Relaxed structures: Ti3Sn on amorphous Al2O3

The learned potential PET-MAD made the oxide and the electrode by melting and quenching. DFT then relaxed the atoms toward forces of 0.1 eV/Å.

A periodic stack of oxide and electrode (Al58O87Sn15Ti46), relaxed in r2SCAN:
206
Lattice="10.5 0 0 0 10.5 0 0 0 26.6924" pbc="T T T"
O 7.439 8.376 0.055
Al 9.862 3.31 0.395
O 1.835 5.937 0.473
O 6.866 5.645 0.626
Al 0.179 6.335 0.653
O 1.151 3.188 1.047
O 4.22 1.655 1.141
O 4.041 4.564 1.126
O 9.025 1.864 1.163
O 6.448 3.149 1.284
O 9.794 4.91 1.307
O 2.385 9.515 1.313
O 6.614 0.168 1.4
Al 9.873 0.314 1.547
Al 4.83 10.363 1.476
Al 7.345 1.713 1.719
Al 7.18 8.962 1.754
Al 4.791 3.132 1.935
Al 2.741 5.517 1.891
O 0.179 7.607 1.926
O 5.403 8.602 1.971
O 0.79 1.002 2.248
O 8.885 9.551 2.334
Al 6.878 5.854 2.392
Al 1.727 8.292 2.396
O 7.696 7.41 2.617
O 3.009 7.137 2.659
Al 1.264 2.832 2.79
Al 2.322 0.304 2.864
Al 9.479 4.664 3.046
O 7.754 4.538 3.179
Al 4.63 7.63 3.245
Al 9.328 7.824 3.17
O 4.087 10.467 3.161
O 2.047 4.618 3.267
O 5.382 6.026 3.303
O 7.363 1.813 3.43
O 2.533 1.937 3.625
O 5.235 3.391 3.617
O 10.247 3.219 3.659
O 1.435 9.438 3.717
O 9.728 6.139 3.841
Al 7.016 3.377 4.328
Al 4.784 4.758 4.711
O 4.689 8.494 4.801
Al 4.767 10.287 4.83
O 9.572 0.564 4.887
Al 7.819 0.936 4.901
O 9.695 8.267 4.889
Al 2.26 5.116 5.066
Al 0.207 9.693 5.066
O 6.384 0.124 5.268
Al 9.995 2.315 5.258
O 3.736 6.154 5.275
Al 2.696 2.173 5.386
O 8.245 2.627 5.523
O 3.389 3.78 5.487
O 6.33 4.571 5.537
Al 9.935 6.56 5.556
O 3.525 0.637 5.9
O 1.069 2.391 5.903
O 0.998 5.913 5.864
Al 4.426 7.478 6.254
O 1.101 9.756 6.467
O 8.743 5.834 6.618
Al 7.02 5.516 6.852
O 5.87 6.89 7.084
Al 2.595 10.118 7.141
O 3.639 8.66 7.317
Sn 1.936 5.799 8.439
Ti 9.106 5.441 8.758
Sn 10.086 2.594 8.984
Ti 6.123 6.924 9.12
Sn 8.747 8.239 9.132
Sn 6.507 4.058 9.165
Ti 3.292 8.243 9.22
Sn 1.18 10.336 9.665
Ti 2.638 2.395 10.199
Ti 0.681 7.496 10.235
Ti 3.899 5.127 10.292
Ti 0.755 4.588 10.515
Ti 6.648 9.158 10.603
Sn 8.28 1.044 10.699
Sn 4.179 0.022 10.818
Ti 5.331 2.613 11.274
Ti 8.355 3.663 11.396
Ti 8.958 6.456 11.423
Ti 4.554 7.571 11.523
Ti 6.248 5.414 11.651
Ti 0.529 1.828 11.841
Ti 9.357 9.312 11.885
Ti 1.947 9.155 12.108
Ti 2.096 6.43 12.303
Ti 2.924 3.778 12.563
Ti 6.559 0.252 12.681
Ti 6.957 7.823 13.019
Sn 0.013 4.369 13.142
Ti 3.397 1.39 13.325
Ti 4.349 9.329 13.545
Ti 7.905 5.416 13.71
Ti 6.136 3.255 13.824
Ti 4.587 5.839 13.836
Ti 10.353 7.368 13.762
Ti 8.698 1.879 13.888
Sn 0.549 10.444 14.054
Ti 2.513 7.88 14.683
Sn 8.241 9.533 14.827
Ti 1.137 2.511 15.062
Ti 5.701 0.609 15.18
Ti 1.505 5.409 15.314
Ti 2.916 0.231 15.632
Ti 3.899 3.176 15.59
Ti 5.726 8.199 15.567
Ti 9.263 4.24 15.681
Ti 6.348 5.24 15.853
Ti 8.402 7.058 16.182
Ti 0.544 8.415 16.322
Ti 9.531 0.839 16.443
Sn 7.184 2.514 16.664
Sn 3.819 6.171 16.774
Ti 2.027 3.393 17.563
Ti 3.843 8.969 17.667
Ti 6.965 9.97 17.674
Sn 4.453 1.343 17.834
Sn 10.476 5.908 17.778
Sn 1.281 0.535 17.96
Ti 7.729 4.905 18.016
Ti 9.941 3.157 18.127
Ti 6.249 7.376 18.061
Ti 9.341 8.745 18.25
O 2.374 3.736 19.547
O 3.702 8.868 19.635
O 7.074 4.931 19.93
O 6.681 10.183 20.05
O 6.18 7.4 20.087
Al 1.492 2.276 20.159
O 10.337 3.161 20.203
Al 8.747 4.264 20.249
Al 4.824 10.255 20.226
Al 2.345 5.314 20.3
O 9.341 8.245 20.295
Al 7.537 8.55 20.347
O 1.679 6.983 20.556
Al 5.772 5.799 20.698
O 8.011 2.668 20.811
Al 7.056 1.219 20.943
O 4.029 5.551 20.875
O 0.409 0.923 20.953
Al 10.459 7.136 21.099
Al 3.107 8.204 21.233
O 9.662 5.497 21.31
O 5.366 1.413 21.366
Al 9.547 1.92 21.404
O 2.57 1.761 21.732
O 4.475 9.514 21.841
O 8.457 0.522 21.897
O 1.814 4.763 22.041
O 1.882 9.252 21.998
Al 1.474 0.433 22.187
O 7.455 8.425 22.206
Al 4.141 2.059 22.464
Al 0.138 4.6 22.514
O 6.129 5.789 22.517
Al 3.383 5.312 22.709
O 3.31 7.173 22.741
O 10.082 2.934 22.793
O 4.489 3.744 22.86
O 0.1 7.412 22.987
Al 8.183 9.8 23.114
Al 6.543 7.35 23.251
Al 5.059 9.966 23.432
Al 6.041 4.287 23.537
Al 1.226 8.7 23.543
O 7.389 3.16 23.597
O 0.676 10.461 23.738
O 6.7 0.05 23.765
O 4.234 0.997 23.95
O 9.807 5.069 24.031
O 5.264 8.288 24.063
Al 9.375 6.795 24.287
O 9.001 8.856 24.338
Al 9.201 3.295 24.351
Al 7.188 1.585 24.471
O 3.238 5.55 24.494
O 8.897 1.322 24.627
O 7.51 6.714 24.603
Al 3.74 7.321 24.558
O 2.383 8.562 24.959
Al 0.021 0.798 25.196
O 5.705 4.582 25.25
O 0.231 2.704 25.502
O 3.411 3.076 25.713
O 6.161 2.055 25.753
Al 4.475 1.548 25.858
O 1.777 0.803 25.952
O 8.494 3.722 25.983
Al 4.034 4.917 25.954
O 9.913 7.171 25.988
O 4.686 6.799 26.058
Al 9.024 8.741 26.072
Al 6.475 6.935 26.154
Al 1.862 2.545 26.276
Al 2.643 9.793 26.278
O 4.34 10.249 26.339
Al 6.832 3.958 26.471
O 9.98 10.143 26.558

A periodic stack of oxide and electrode (Al58O87Sn15Ti46), relaxed in r2SCAN:
206
Lattice="10.5 0 0 0 10.5 0 0 0 27.5316" pbc="T T T"
O 6.06 3.423 0.3
Al 2.692 5.916 0.258
O 8.785 4.738 0.439
Al 0.193 0.533 0.466
Al 5.693 1.719 0.505
O 6.069 5.905 0.466
O 3.908 1.363 0.616
O 3.353 4.179 0.58
O 1.6 9.886 0.825
Al 3.433 10.13 0.778
Al 2.702 2.619 0.972
O 0.957 5.97 0.981
Al 7.119 4.644 1.137
Al 0.959 7.918 1.075
Al 5.525 7.54 1.169
O 9.643 8.215 1.244
O 3.86 6.718 1.539
Al 9.987 5.304 1.626
O 4.817 9.38 1.619
O 10.021 1.178 1.942
O 6.122 1.361 2.166
O 8.897 6.242 2.628
O 6.535 7.561 2.619
O 7.95 9.765 2.565
Al 6.174 10.111 2.646
O 2.16 2.418 2.658
O 1.74 7.821 2.702
O 0.029 4.122 2.799
O 7.226 4.212 2.834
Al 8.393 8.001 2.814
Al 0.389 2.407 2.904
Al 3.12 6.619 3.171
Al 9.067 0.471 3.421
Al 6.481 2.713 3.504
O 2.499 5.044 3.713
O 7.766 1.597 4.05
O 4.758 3.004 4.004
Al 7.97 5.515 4.043
Al 0.953 8.431 4.131
Al 2.915 3.206 4.19
O 5.809 9.511 4.234
O 10.027 9.46 4.178
O 10.296 1.567 4.292
Al 0.671 4.992 4.38
O 4.094 7.363 4.513
O 8.094 7.492 4.55
Al 6.031 7.626 4.452
O 6.334 5.853 4.888
O 0.833 6.801 4.936
O 9.391 4.99 5.036
O 2.087 9.324 5.098
O 1.293 3.486 5.181
O 3.248 1.777 5.486
O 6.802 3.371 5.557
Al 4.934 2.49 5.78
Al 7.778 1.823 5.892
Al 0.268 2.185 5.862
Al 3.292 8.224 5.866
Al 5.823 9.931 5.941
Al 9.949 9.924 6.034
O 8.448 0.198 6.146
Al 2.622 0.281 6.237
O 6.021 1.142 6.225
Al 8.075 7.532 6.343
O 6.507 8.333 6.333
Al 6.203 4.889 6.41
O 4.127 9.678 6.391
O 0.798 0.58 6.473
O 9.271 2.81 6.56
O 4.589 3.983 6.694
Al 0.597 7.045 6.712
O 9.732 8.235 6.702
Al 9.242 4.592 6.834
O 7.88 5.822 7.053
O 2.157 7.702 7.154
O 0.151 5.531 7.419
Ti 4.667 4.216 8.62
Sn 5.056 7.11 8.848
Sn 3.27 0.573 9.137
Ti 2.474 8.224 9.079
Ti 7.276 5.24 9.158
Sn 6.846 2.467 9.337
Ti 0.402 5.45 9.448
Ti 6.323 9.784 9.561
Sn 0.44 0.986 9.7
Ti 2.302 3.226 10.168
Ti 9.572 3.296 10.199
Ti 3.084 5.994 10.64
Ti 8.312 8.083 10.623
Ti 8.363 0.58 10.679
Ti 4.312 9.068 10.998
Ti 5.158 1.184 11.249
Ti 5.046 4.035 11.31
Ti 0.647 7.494 11.264
Ti 8.777 5.551 11.499
Ti 6.103 6.754 11.459
Ti 1.985 10.302 11.771
Ti 7.672 2.808 12.149
Ti 1.018 4.85 12.115
Ti 6.652 9.625 12.38
Ti 0.04 1.994 12.642
Sn 2.882 2.394 12.714
Sn 9.738 9.636 12.682
Ti 2.784 7.835 12.848
Ti 3.662 5.105 13.415
Ti 8.038 7.424 13.363
Sn 6.56 4.989 13.736
Ti 5.438 2.394 13.837
Ti 4.189 10.172 13.778
Ti 9.322 4.176 14.005
Ti 5.247 7.438 14.063
Ti 0.228 6.694 14.17
Ti 7.867 0.887 14.313
Ti 1.292 9.429 14.574
Ti 1.471 4.043 14.901
Ti 2.564 1.429 15.315
Ti 2.791 6.799 15.4
Ti 9.109 9.019 15.432
Ti 10.227 1.886 15.523
Ti 6.501 9.308 15.653
Ti 7.424 3.149 15.788
Ti 7.931 6.438 15.909
Ti 4.677 4.196 16.025
Ti 5.353 1.187 16.149
Ti 3.554 9.438 16.264
Sn 9.801 4.553 16.791
Ti 0.434 7.413 16.81
Ti 8.139 0.685 17.11
Sn 5.331 6.953 17.055
Sn 0.787 10.299 17.291
Sn 2.162 5.071 17.652
Sn 3.438 1.95 18.02
Sn 8.247 8.395 18.019
Ti 0.75 2.559 18.219
Sn 6.289 2.9 18.335
Ti 2.925 7.718 18.294
Sn 5.541 9.901 18.451
O 0.202 2.307 20.1
O 3.038 8.178 20.236
O 6.234 6.628 20.646
Al 10.059 0.86 20.896
Al 4.597 7.462 20.874
O 0.306 9.689 20.87
O 1.357 4.806 20.971
O 5.668 3.234 21.166
Al 5.717 4.945 21.302
Al 1.793 8.868 21.288
O 4.087 5.702 21.363
O 9.311 7.064 21.352
O 8.606 0.082 21.451
Al 0.262 6.053 21.541
Al 0.428 3.281 21.695
Al 7.572 6.811 21.781
Al 9.265 8.964 21.808
Al 2.893 4.517 22.027
O 1.392 7.316 22.113
O 4.841 8.722 22.176
O 6.46 0.668 22.444
O 9.86 1.95 22.4
O 2.03 2.929 22.375
O 7.63 8.388 22.532
Al 5.529 2.201 22.629
O 10.15 4.754 22.685
O 6.896 5.42 22.701
O 2.211 9.868 22.724
Al 8.144 1.294 22.931
Al 6.345 9.497 22.888
O 4.261 3.535 23.24
O 4.115 0.964 23.424
O 10.119 9.158 23.394
O 7.088 2.764 23.518
Al 3.893 9.627 23.453
O 2.687 5.393 23.641
Al 2.928 2.21 23.716
Al 2.017 6.964 23.721
Al 0.891 10.331 23.877
Al 6.974 4.381 24.159
Al 10.128 5.124 24.378
O 3.095 8.171 24.418
O 8.388 0.466 24.473
O 1.375 1.39 24.515
O 0.434 6.706 24.548
O 5.536 9.426 24.502
Al 3.853 4.582 24.757
Al 10.125 8.27 24.931
O 8.473 4.845 25.024
O 2.926 3.134 25.323
O 5.608 4.525 25.316
O 0.989 9.38 25.437
O 0.242 4.019 25.662
Al 1.326 2.621 25.799
O 8.906 7.843 25.993
Al 2.524 8.684 26.002
Al 8.164 0.882 26.109
Al 5.68 9.599 26.239
O 3.664 5.689 26.258
Al 9.095 3.948 26.431
O 6.415 0.68 26.746
O 8.758 2.346 26.697
O 3.905 9.573 26.661
Al 5.015 4.752 27.07
O 2.061 7.58 27.224
O 9.233 10.331 27.158
O 6.637 8.557 27.411
Al 8.517 8.688 27.417
O 1.261 1.999 27.473

A periodic stack of oxide and electrode (Al58O87Sn15Ti46), relaxed in r2SCAN:
206
Lattice="10.5 0 0 0 10.5 0 0 0 27.1529" pbc="T T T"
O 10.346 7.225 0.106
O 4.847 2.248 0.176
O 4.149 5.151 0.277
O 6.06 10.169 0.272
O 6.976 3.99 0.426
Al 5.934 8.471 0.444
O 0.569 1.457 0.598
Al 0.828 3.219 0.729
Al 5.306 3.883 0.749
O 7.626 7.923 0.828
Al 2.594 5.108 1.146
Al 5.888 1.094 1.16
O 0.529 9.445 1.158
O 4.571 8.06 1.41
Al 8.124 3.324 1.505
O 9.881 3.793 1.577
O 2.355 3.434 1.725
O 7.582 1.595 1.76
O 1.733 6.434 1.91
Al 0.394 7.729 1.852
Al 0.91 0.417 2.061
O 5.03 3.836 2.538
O 9.394 6.772 2.479
O 4.879 1.203 2.617
Al 7.802 7.543 2.651
O 2.465 0.781 2.757
O 6.289 6.574 2.846
Al 3.433 2.513 2.85
Al 9.625 5.051 2.945
Al 8.271 0.502 3.004
O 7.964 4.351 2.964
Al 4.719 7.449 3.002
O 10.06 0.652 3.177
O 7.731 9.29 3.213
Al 6.294 4.852 3.359
Al 3.927 0 3.488
O 0.947 8.059 3.64
O 3.694 6.168 3.665
Al 1.876 6.458 3.745
O 0.522 5.221 4.003
O 4.464 8.906 4.021
O 2.781 3.013 4.475
O 8.083 1.156 4.624
O 7.872 7.245 4.847
Al 10.003 0.71 5.021
O 3.937 0.761 5.057
O 6.463 4.85 5.073
Al 7.784 8.961 5.051
Al 0.405 8.655 5.248
O 9.374 9.569 5.395
O 1.17 10.274 5.449
O 2.106 6.387 5.523
Al 3.807 5.965 5.574
O 10.413 2.274 5.702
Al 3.997 2.471 5.758
O 9.198 4.779 5.799
Al 0.384 5.632 5.825
O 6.443 9.854 5.83
Al 1.531 2.943 5.862
Al 7.757 5.832 5.923
Al 4.867 8.841 5.906
Al 6.984 1.127 6.004
O 5.012 7.12 5.997
O 5.73 2.374 6.144
Al 2.683 0.186 6.248
O 4.156 4.334 6.246
O 10.446 7.322 6.317
Al 5.872 4.119 6.59
O 2.62 1.89 6.812
O 1.143 4.354 6.803
O 3.584 9.412 6.903
Al 9.331 3.24 6.963
O 8.067 1.837 7.233
O 7.099 5.012 7.454
Ti 10.061 7.425 8.231
Ti 0.596 4.627 8.75
Ti 8.368 5.518 8.927
Sn 7.638 8.602 8.983
Ti 7.764 0.901 9.067
Sn 0.106 1.986 9.29
Sn 1.809 8.614 9.553
Ti 2.734 0.969 9.767
Sn 3.674 3.63 9.806
Ti 9.853 9.834 10.345
Ti 3.294 6.32 10.563
Sn 5.133 10.374 10.575
Ti 6.14 2.596 10.807
Ti 0.389 6.469 10.815
Sn 6.32 5.621 10.961
Ti 8.803 1.761 11.36
Ti 1.385 4.014 11.426
Ti 8.478 7.273 11.44
Ti 8.95 4.454 11.462
Ti 7.481 9.991 11.918
Sn 1.017 1.022 12.038
Ti 2.893 9.315 12.035
Ti 3.67 1.895 12.234
Ti 4.41 4.556 12.586
Ti 0.233 8.46 12.737
Ti 5.112 7.455 12.882
Ti 2.414 6.582 12.984
Ti 7.094 1.99 13.234
Ti 10.072 5.829 13.451
Ti 9.43 0.145 13.607
Ti 9.857 2.959 13.749
Ti 4.942 10.466 13.658
Ti 7.118 5.341 13.878
Sn 8.116 8.094 14.087
Sn 2.167 3.859 14.213
Ti 2.164 0.724 14.584
Ti 4.768 2.647 14.826
Ti 3.196 8.375 14.775
Ti 4.476 5.871 15.061
Ti 7.047 0.32 15.419
Ti 0.323 8.702 15.471
Sn 7.61 3.236 15.672
Ti 5.837 8.112 15.863
Ti 1.53 6.161 15.996
Ti 9.834 1.257 16.07
Ti 9.174 6.462 16.206
Ti 4.237 0.045 16.278
Ti 10.263 3.885 16.391
Ti 2.301 2.665 16.816
Ti 6.514 5.494 17.107
Sn 8.573 9.184 17.293
Sn 1.638 10.378 17.495
Ti 3.602 7.682 17.557
Sn 5.325 2.183 17.68
Sn 3.883 4.84 17.693
Ti 7.989 1.492 17.944
Ti 0.508 7.712 18.108
Ti 6.07 9.916 18.166
Ti 1.206 4.816 18.464
Ti 0.122 2.367 18.595
Sn 8.906 5.257 18.746
O 8.811 2.186 19.671
O 3.774 7.667 19.796
O 5.432 10.138 20.058
O 1.077 7.6 20.163
O 1.8 5 20.457
Al 2.56 6.586 20.463
Al 7.883 3.524 20.723
Al 4.198 9.089 20.703
O 0.696 2.102 20.912
O 2.626 10.011 20.886
Al 6.299 0.807 21.048
O 6.226 2.625 20.976
Al 1.095 9.102 20.991
O 10.251 10.212 21.049
Al 9.464 1.371 21.116
O 3.129 2.525 21.086
Al 8.828 6.317 21.198
O 7.932 0.345 21.333
Al 2.151 1.097 21.405
Al 1.647 3.574 21.378
O 8.258 7.891 21.548
Al 4.644 3.262 21.562
O 7.642 5.075 21.734
O 4.779 4.967 21.762
Al 8.794 9.438 21.869
O 8.848 2.702 22.172
O 2.649 6.719 22.335
O 4.675 8.661 22.34
O 5.573 0.668 22.636
O 10.02 6.118 22.562
Al 6.215 5.093 22.738
O 0.933 8.675 22.743
Al 1.029 6.95 23.02
O 1.673 0.807 23.11
O 1.695 3.621 23.22
O 4.363 2.922 23.338
Al 4.128 7.187 23.273
O 9.264 9.916 23.537
O 5.891 6.614 23.564
O 6.646 3.657 23.74
Al 8.305 3.012 23.847
Al 5.068 9.82 23.764
Al 5.802 1.965 23.916
Al 0.532 10.049 23.875
Al 3.238 3.955 24.177
Al 1.367 2.134 24.284
Al 9.519 5.788 24.283
O 6.719 9.242 24.441
O 7.561 1.501 24.531
O 3.725 5.607 24.628
O 3.873 8.568 24.589
O 9.305 4.144 24.667
O 0.668 6.394 24.686
Al 6.75 7.506 24.77
Al 8.107 10.35 24.813
O 4.853 0.779 24.917
O 0.195 1.106 25.091
O 8.422 7.031 25.177
O 2.704 2.647 25.391
O 1.041 9.26 25.403
Al 2.717 8.978 25.892
Al 3.787 1.363 26.162
Al 4.165 6.41 26.168
O 5.69 7.314 26.194
O 9.036 9.747 26.262
Al 1.091 6.402 26.364
O 2.639 7.276 26.528
Al 0.271 10.482 26.59
Al 8.876 7.997 26.714
O 2.891 10.497 26.708
O 1.358 4.754 27.001

A periodic stack of oxide and electrode (Al58O87Sn15Ti46), relaxed in r2SCAN:
206
Lattice="10.5 0 0 0 10.5 0 0 0 27.2997" pbc="T T T"
O 7.832 9.672 0.064
O 4.623 2.748 0.199
O 5.55 7.524 0.308
Al 3.782 1.272 0.494
Al 9.253 5.384 0.473
Al 2.103 5.721 0.564
Al 9.702 9.589 0.642
O 4.906 10.359 0.572
Al 6.221 3.262 0.771
O 8.635 3.644 0.771
Al 4.084 8.58 0.762
O 1.081 9.469 0.771
O 9.896 0.848 0.9
Al 6.626 0.025 1.012
O 7.073 1.72 0.958
O 8.087 6.483 1.004
O 0.385 5.3 1.091
Al 1.238 0.678 1.339
O 2.892 7.156 1.364
Al 6.472 6.454 1.506
O 5.676 4.824 1.657
Al 8.907 2.102 1.794
O 2.931 1.363 2.057
O 9.493 8.71 2.126
O 2.488 4.671 2.185
O 0.247 2.602 2.444
Al 0.743 4.331 2.586
O 3.993 8.96 2.576
O 6.771 9.685 2.642
Al 4.16 4.841 2.693
O 0.905 0.076 3.115
Al 3.04 7.543 3.086
Al 8.028 8.428 3.059
O 6.817 7.107 3.176
O 8.067 1.762 3.286
Al 0.172 9.007 3.467
Al 3.637 1.912 3.595
O 4.282 6.361 3.611
Al 5.229 9.635 3.626
O 4.527 3.469 3.736
O 5.081 0.872 3.948
Al 0.648 1.639 3.926
O 10.363 4.812 3.968
O 1.553 7.908 4.074
O 9.18 8.599 4.43
Al 6.946 1.276 4.496
O 2.19 2.413 4.546
Al 5.802 6.894 4.668
O 5.21 8.541 4.989
O 10.081 1.271 5.155
Al 5.209 3.768 5.372
O 6.577 2.678 5.527
O 5.873 5.367 5.577
O 2.154 5.513 5.646
Al 10.002 4.898 5.654
O 7.112 10.484 5.719
Al 1.432 7.067 5.765
Al 2.213 3.79 5.916
O 10.201 6.655 6.048
Al 8.972 7.947 6.045
O 7.317 7.327 6.059
O 0.489 3.544 6.423
O 8.404 4.649 6.449
O 3.879 3.465 6.463
Al 10.405 1.861 6.709
Al 7.632 3.114 6.885
Ti 5.93 9.124 6.937
Al 6.991 5.777 7.047
O 9.515 9.338 7.005
O 1.695 8.115 7.191
Al 8.103 0.04 7.265
O 8.695 1.788 7.301
O 0.973 0.718 7.484
Al 0.573 9.454 7.881
O 6.455 3.791 8.007
Ti 4.411 3.957 8.412
Sn 4.911 6.86 8.623
Ti 1.896 6.444 8.997
Ti 2.93 8.787 8.956
Ti 2.102 0.859 9.129
Sn 5.097 0.263 9.165
Ti 7.336 8.8 9.282
Sn 1.82 3.699 9.465
Ti 6.752 3.031 9.947
Sn 9.673 6.859 10.104
Ti 6.854 5.963 10.385
Ti 9.497 3.821 10.519
Sn 8.946 0.845 10.581
Ti 4.131 2.434 10.717
Ti 0.614 9.37 10.713
Ti 4.066 5.153 10.974
Ti 5.396 8.401 11.259
Ti 3.224 10.385 11.343
Ti 1.069 1.863 11.644
Sn 2.596 7.502 11.554
Ti 8.142 8.607 11.806
Ti 6.347 0.711 11.883
Ti 1.119 4.93 11.861
Ti 8.385 5.539 12.375
Ti 5.943 3.627 12.493
Ti 8.555 2.709 13.073
Ti 5.658 6.335 13.15
Ti 0.088 7.586 13.06
Ti 3.083 3.433 13.179
Ti 9.241 0.155 13.36
Sn 1.468 10.077 13.551
Ti 4.126 0.806 13.773
Ti 4.177 8.593 13.805
Ti 2.794 6.008 14.107
Ti 10.191 4.725 14.233
Ti 6.755 9.684 14.222
Ti 8.217 7.296 14.373
Ti 0.867 2.166 14.496
Ti 7.292 4.655 14.711
Ti 6.284 2.006 14.758
Ti 4.35 4.109 15.41
Ti 9.87 9.491 15.686
Sn 0.468 6.908 15.841
Ti 5.308 6.984 15.795
Ti 9.138 2.838 15.973
Ti 2.587 9.205 16.014
Ti 3.228 1.679 16.163
Ti 5.05 9.99 16.184
Ti 1.388 3.81 16.5
Sn 7.711 0.602 16.81
Sn 7.524 8.255 16.976
Ti 8.799 5.586 17.063
Sn 2.966 6.083 17.135
Sn 0.678 0.988 17.228
Sn 6.424 4.031 17.268
Ti 1.034 8.757 18.101
Sn 5.398 1.414 18.331
Sn 4.115 8.304 18.433
Ti 3.74 3.634 18.454
Ti 2.896 0.223 18.731
O 8.906 5.486 18.929
Al 9.797 3.94 19.559
O 2.526 3.7 19.925
Al 9.794 6.665 19.888
O 0.469 8.036 19.878
O 0.136 2.399 20.288
O 0.331 5.257 20.329
Al 4.996 4.724 20.632
O 2.4 0.686 20.677
O 8.619 0.241 20.795
Al 1.833 2.375 20.888
O 8.479 3.452 20.873
O 6.502 5.668 20.851
O 8.572 7.509 20.851
Al 9.206 1.802 21.147
Al 1.946 5.043 21.072
Al 1.23 8.346 21.443
O 3.638 5.661 21.472
Al 8.801 9.193 21.458
Al 7.306 4.395 21.807
Al 7.044 7.049 21.865
O 2.84 8.883 21.914
O 5.792 3.5 22.025
O 1.473 6.663 22.122
Al 3.366 0.207 22.188
O 1.551 3.644 22.229
O 5.347 7.676 22.332
O 10.427 9.172 22.347
O 5.121 0.129 22.412
Al 3.613 7.245 22.37
O 3.46 2.052 22.492
O 7.527 8.758 22.621
O 9.476 1.778 22.925
O 7.706 5.721 23.034
Al 5.237 2.136 23.119
Al 5.911 9.225 23.067
Al 2.691 3.288 23.638
Al 0.803 5.889 23.593
O 10.019 4.688 23.758
O 6.685 1.54 23.961
Al 10.308 2.969 23.968
O 3.163 7.47 24.144
Al 10.255 8.99 24.101
O 3.165 0.046 24.166
Al 8.316 1.158 24.183
O 2.22 5.009 24.217
O 10.137 7.186 24.16
O 1.366 2.254 24.484
O 4.278 3.14 24.545
Al 8.753 6.018 24.474
O 8.801 9.955 24.645
O 5.439 8.808 24.828
Al 3.661 9.013 24.869
O 1.028 9.656 25.13
Al 1.907 0.737 25.229
O 9.066 2.415 25.263
O 7.575 7.296 25.344
O 4.898 5.864 25.381
Al 3.048 6.069 25.372
Al 5.857 7.26 25.762
Al 8.298 8.782 25.937
Al 4.689 4.04 26.032
O 8.976 5.127 26.029
Al 8.234 3.546 26.283
O 6.517 3.865 26.407
O 1.648 6.757 26.364
O 3.18 8.833 26.537
O 9.89 8.418 26.581
Al 1.292 8.495 26.598
O 3.193 4.839 26.757
O 2.233 1.08 26.949
